Relaxed crystal structures

CaHgTe2 (Pa-3), relaxed in r2SCAN+rVV10:
{"group": "Pa-3", "cell": {"a": 8.031}, "sites": [["Ca", "4a", 0, 0, 0], ["Hg", "4b", 0.5, 0.5, 0.5], ["Te", "8c", 0.3107, 0.3107, 0.3107]]}

HgHfN2 (R-3m), relaxed in r2SCAN+rVV10:
{"group": "R-3m", "cell": {"a": 3.327, "c": 18.586}, "sites": [["Hg", "3a", 0, 0, 0], ["Hf", "3b", 0, 0, 0.5], ["N", "6c", 0, 0, 0.1091]]}

HgZnO2 (R-3m), relaxed in r2SCAN+rVV10:
{"group": "R-3m", "cell": {"a": 3.183, "c": 18.113}, "sites": [["Hg", "3a", 0, 0, 0], ["Zn", "3b", 0, 0, 0.5], ["O", "6c", 0, 0, 0.1094]]}

MgHgSe2 (R-3m), relaxed in r2SCAN:
{"group": "R-3m", "cell": {"a": 4.161, "c": 22.546}, "sites": [["Hg", "3a", 0, 0, 0], ["Mg", "3b", 0, 0, 0.5], ["Se", "6c", 0, 0, 0.1083]]}

CaHgTe2 (C2/m), relaxed in r2SCAN+rVV10:
{"group": "C2/m", "cell": {"a": 8.094, "b": 4.553, "c": 7.332, "beta": 96.71}, "sites": [["Ca", "2a", 0, 0, 0], ["Hg", "2d", 0.5, 0, 0.5], ["Te", "4i", 0.6964, 0, 0.2349]]}

HgPdO2 (C2/m), relaxed in r2SCAN+rVV10:
{"group": "C2/m", "cell": {"a": 6.912, "b": 3.047, "c": 6.029, "beta": 116.66}, "sites": [["Pd", "2a", 0, 0, 0], ["Hg", "2d", 0.5, 0, 0.5], ["O", "4i", 0.6217, 0, 0.2468]]}

HgPtO2 (P21/c), relaxed in r2SCAN:
{"group": "P2_1/c", "cell": {"a": 5.031, "b": 4.432, "c": 5.499, "beta": 102.24}, "sites": [["Hg", "2a", 0, 0, 0], ["Pt", "2d", 0.5, 0, 0.5], ["O", "4e", 0.3039, 0.2641, 0.2199]]}

HgPtS2 (P21/c), relaxed in r2SCAN:
{"group": "P2_1/c", "cell": {"a": 6.096, "b": 4.646, "c": 6.442, "beta": 111.98}, "sites": [["Hg", "2a", 0, 0, 0], ["Pt", "2d", 0.5, 0, 0.5], ["S", "4e", 0.2973, 0.3333, 0.2199]]}

HgPtS2 (P21/c), relaxed in r2SCAN+rVV10:
{"group": "P2_1/c", "cell": {"a": 6.075, "b": 4.593, "c": 6.395, "beta": 112.71}, "sites": [["Hg", "2a", 0, 0, 0], ["Pt", "2d", 0.5, 0, 0.5], ["S", "4e", 0.2956, 0.3427, 0.2211]]}

HgPdO2 (P21/c), relaxed in r2SCAN+rVV10:
{"group": "P2_1/c", "cell": {"a": 5.206, "b": 4.093, "c": 5.591, "beta": 107.3}, "sites": [["Hg", "2a", 0, 0, 0], ["Pd", "2d", 0.5, 0, 0.5], ["O", "4e", 0.2977, 0.294, 0.2161]]}
